Relaxed surfaces of RuPdTe4 (P21/c)

Miller indices refer to the conventional cell with roughly a = 6.5 Å, b = 6.5 Å, c = 6.5 Å, beta = 88.8°. A slab's termination, or an adsorbate's site, needn't be the most stable one. Unless it was free, the lattice is the bulk crystal's, which may come from another functional.

A (100) slab (4 Pd, 4 Ru and 16 Te atoms), relaxed in r2SCAN with the first 12 atoms held:
24
Lattice="6.5449 0 0 0 6.5859 0 0 0 25.9215" pbc="T T F"
Te 5.414 0.898 5.913
Te 2.142 2.395 5.913
Pd 3.043 0.091 6.944
Pd 6.315 3.202 6.944
Te 3.839 4.065 7.568
Te 0.567 5.813 7.568
Te 4.139 0.871 9.366
Te 0.866 2.422 9.366
Ru 0 0 10.131
Ru 3.272 3.293 10.131
Te 5.678 4.164 10.896
Te 2.406 5.715 10.896
Te 5.819 0.788 12.53
Te 2.547 2.505 12.53
Pd 0.06 3.295 13.4
Pd 3.333 6.584 13.4
Te 4.119 4.114 14.277
Te 0.847 5.764 14.277
Te 4.194 0.87 16.102
Te 0.922 2.423 16.102
Ru 3.357 3.356 16.53
Ru 0.085 6.523 16.53
Te 5.669 4.216 17.443
Te 2.397 5.663 17.443

A (100) slab (4 Pd, 4 Ru and 16 Te atoms), relaxed in r2SCAN with the first 12 atoms held:
24
Lattice="6.5449 0 0 0 6.5859 0 0 0 25.9215" pbc="T T F"
Te 5.669 4.215 5.956
Te 2.397 5.664 5.956
Ru 3.357 3.355 6.868
Ru 0.084 6.524 6.868
Te 4.193 0.868 7.299
Te 0.92 2.425 7.299
Te 4.116 4.107 9.12
Te 0.844 5.772 9.12
Pd 3.322 0 10.008
Pd 0.05 3.293 10.008
Te 5.8 0.814 10.896
Te 2.528 2.479 10.896
Te 5.655 4.158 12.551
Te 2.383 5.72 12.551
Ru 6.521 0.008 13.293
Ru 3.248 3.285 13.293
Te 4.099 0.868 14.001
Te 0.826 2.425 14.001
Te 3.804 4.061 15.85
Te 0.531 5.818 15.85
Pd 3.012 0.091 16.454
Pd 6.285 3.202 16.454
Te 5.374 0.905 17.49
Te 2.102 2.388 17.49

A (100) slab with OH added as an adsorbate (1 H, 1 O, 4 Pd, 4 Ru and 16 Te atoms), relaxed in r2SCAN with the first 12 atoms held:
26
Lattice="6.5449 0 0 0 6.5859 0 0 0 25.9215" pbc="T T F"
Te 5.414 0.898 5.913
Te 2.142 2.395 5.913
Pd 3.043 0.091 6.944
Pd 6.315 3.202 6.944
Te 3.839 4.065 7.568
Te 0.567 5.813 7.568
Te 4.139 0.871 9.366
Te 0.866 2.422 9.366
Ru 0 0 10.131
Ru 3.272 3.293 10.131
Te 5.678 4.164 10.896
Te 2.406 5.715 10.896
Te 5.786 0.809 12.509
Te 2.501 2.508 12.507
Pd 3.303 0.018 13.404
Pd 6.541 3.318 13.425
Te 4.018 4.113 14.264
Te 0.803 5.797 14.272
Te 4.119 0.854 16.012
Te 0.816 2.475 15.993
Ru 0.022 6.563 16.497
Ru 3.278 3.372 16.57
Te 5.638 4.239 17.447
Te 2.349 5.76 17.455
O 2.789 2.643 18.409
H 3.472 2.833 19.061

A (100) slab with OH added as an adsorbate (1 H, 1 O, 4 Pd, 4 Ru and 16 Te atoms), relaxed in r2SCAN with the first 12 atoms held:
26
Lattice="6.5449 0 0 0 6.5859 0 0 0 25.9215" pbc="T T F"
Te 5.669 4.215 5.956
Te 2.397 5.664 5.956
Ru 3.357 3.355 6.868
Ru 0.084 6.524 6.868
Te 4.193 0.868 7.299
Te 0.92 2.425 7.299
Te 4.116 4.107 9.12
Te 0.844 5.772 9.12
Pd 3.322 0 10.008
Pd 0.05 3.293 10.008
Te 5.8 0.814 10.896
Te 2.528 2.479 10.896
Te 5.705 4.155 12.552
Te 2.42 5.736 12.556
Ru 3.286 3.304 13.249
Ru 0.009 0.005 13.287
Te 4.151 0.91 13.992
Te 0.875 2.427 14.03
Te 3.848 4.114 15.793
Te 0.555 5.814 15.861
Pd 3.037 0.12 16.383
Pd 6.325 3.204 16.46
Te 5.302 0.959 17.419
Te 2.107 2.283 17.673
O 1.311 0.9 18.992
H 0.967 1.398 19.745

A (100) slab with O2H added as an adsorbate (1 H, 2 O, 4 Pd, 4 Ru and 16 Te atoms), relaxed in r2SCAN with the first 12 atoms held:
27
Lattice="6.5449 0 0 0 6.5859 0 0 0 25.9215" pbc="T T F"
Te 5.414 0.898 5.913
Te 2.142 2.395 5.913
Pd 3.043 0.091 6.944
Pd 6.315 3.202 6.944
Te 3.839 4.065 7.568
Te 0.567 5.813 7.568
Te 4.139 0.871 9.366
Te 0.866 2.422 9.366
Ru 0 0 10.131
Ru 3.272 3.293 10.131
Te 5.678 4.164 10.896
Te 2.406 5.715 10.896
Te 5.775 0.779 12.51
Te 2.516 2.484 12.505
Pd 0.028 3.276 13.406
Pd 3.281 6.565 13.43
Te 4.079 4.079 14.264
Te 0.76 5.769 14.264
Te 4.109 0.808 16.017
Te 0.864 2.442 16.007
Ru 3.307 3.31 16.493
Ru 0.019 6.52 16.599
Te 2.38 5.618 17.449
Te 5.626 4.128 17.453
O 6.394 0.636 18.477
O 5.076 0.41 19.039
H 5.146 0.93 19.853

A (010) slab (4 Pd, 4 Ru and 16 Te atoms), relaxed in r2SCAN:
24
Lattice="6.5449 0 0 -0.0991 6.5652 0 0 0 26.0407" pbc="T T F"
Te 2.327 4.29 7.221
Te 0.892 0.937 7.256
Pd 0.001 3.33 8.173
Ru 3.182 0.006 8.261
Te 4.013 2.463 8.64
Te 5.6 5.824 8.845
Te 2.319 5.726 10.524
Te 0.767 2.346 10.632
Pd 3.244 3.205 11.357
Ru -0.071 6.487 11.38
Te 4.146 0.694 12.23
Te 5.709 4.083 12.162
Te 0.874 0.694 13.811
Te 2.437 4.083 13.879
Pd -0.029 3.205 14.684
Ru 3.202 6.487 14.66
Te 4.039 2.346 15.409
Te 5.591 5.726 15.517
Te 2.328 5.824 17.195
Te 0.741 2.463 17.401
Ru 6.455 0.006 17.78
Pd 3.273 3.33 17.868
Te 4.164 0.937 18.785
Te 5.599 4.29 18.82

A (010) slab with OH added as an adsorbate (1 H, 1 O, 4 Pd, 4 Ru and 16 Te atoms), relaxed in r2SCAN with the first 12 atoms held:
26
Lattice="6.5449 0 0 -0.0991 6.5652 0 0 0 26.0407" pbc="T T F"
Te 0.892 0.937 6.006
Te 2.327 4.29 5.971
Pd 0.001 3.33 6.923
Ru 3.182 0.006 7.011
Te 4.013 2.463 7.39
Te 5.6 5.824 7.595
Te 2.319 5.726 9.274
Te 0.767 2.346 9.382
Pd 3.244 3.205 10.107
Ru -0.071 6.487 10.13
Te 5.709 4.083 10.912
Te 4.146 0.694 10.98
Te 0.866 0.698 12.556
Te 2.433 4.099 12.624
Ru 3.196 6.5 13.402
Pd -0.038 3.242 13.452
Te 4.029 2.349 14.17
Te 5.6 5.787 14.28
Te 2.353 5.824 15.948
Te 0.727 2.483 16.048
Pd 3.271 3.313 16.611
Ru 6.39 6.56 16.604
Te 4.115 0.902 17.566
Te 5.623 4.217 17.571
O 0.615 0.589 18.455
H 0.496 6.419 19.078

A (010) slab with OH added as an adsorbate (1 H, 1 O, 4 Pd, 4 Ru and 16 Te atoms), relaxed in r2SCAN with the first 12 atoms held:
26
Lattice="6.5449 0 0 -0.0991 6.5652 0 0 0 26.0407" pbc="T T F"
Te 0.892 0.937 6.006
Te 2.327 4.29 5.971
Pd 0.001 3.33 6.923
Ru 3.182 0.006 7.011
Te 4.013 2.463 7.39
Te 5.6 5.824 7.595
Te 2.319 5.726 9.274
Te 0.767 2.346 9.382
Pd 3.244 3.205 10.107
Ru -0.071 6.487 10.13
Te 5.709 4.083 10.912
Te 4.146 0.694 10.98
Te 0.869 0.699 12.542
Te 2.407 4.106 12.608
Ru 3.184 6.481 13.437
Pd 6.482 3.197 13.457
Te 4.002 2.347 14.217
Te 5.588 5.706 14.244
Te 2.338 5.754 15.875
Te 0.74 2.341 16.02
Ru 6.379 6.46 16.524
Pd 3.304 3.179 16.609
Te 4.202 0.772 17.517
Te 5.76 4.153 17.557
O 2.737 3.917 18.445
H 2.778 3.199 19.089

A (010) slab with O2H added as an adsorbate (1 H, 2 O, 4 Pd, 4 Ru and 16 Te atoms), relaxed in r2SCAN with the first 12 atoms held:
27
Lattice="6.5449 0 0 -0.0991 6.5652 0 0 0 26.0407" pbc="T T F"
Te 0.892 0.937 6.006
Te 2.327 4.29 5.971
Pd 0.001 3.33 6.923
Ru 3.182 0.006 7.011
Te 4.013 2.463 7.39
Te 5.6 5.824 7.595
Te 2.319 5.726 9.274
Te 0.767 2.346 9.382
Pd 3.244 3.205 10.107
Ru -0.071 6.487 10.13
Te 5.709 4.083 10.912
Te 4.146 0.694 10.98
Te 0.865 0.704 12.554
Te 2.429 4.105 12.616
Ru 3.191 6.506 13.407
Pd -0.034 3.239 13.455
Te 4.026 2.353 14.16
Te 5.598 5.789 14.284
Te 2.368 5.812 15.93
Te 0.726 2.488 16.063
Ru 6.504 0.004 16.646
Pd 3.278 3.31 16.609
Te 4.116 0.903 17.559
Te 5.615 4.213 17.579
O 0.766 0.249 18.463
O 0.221 1.388 19.183
H 0.604 1.235 20.057
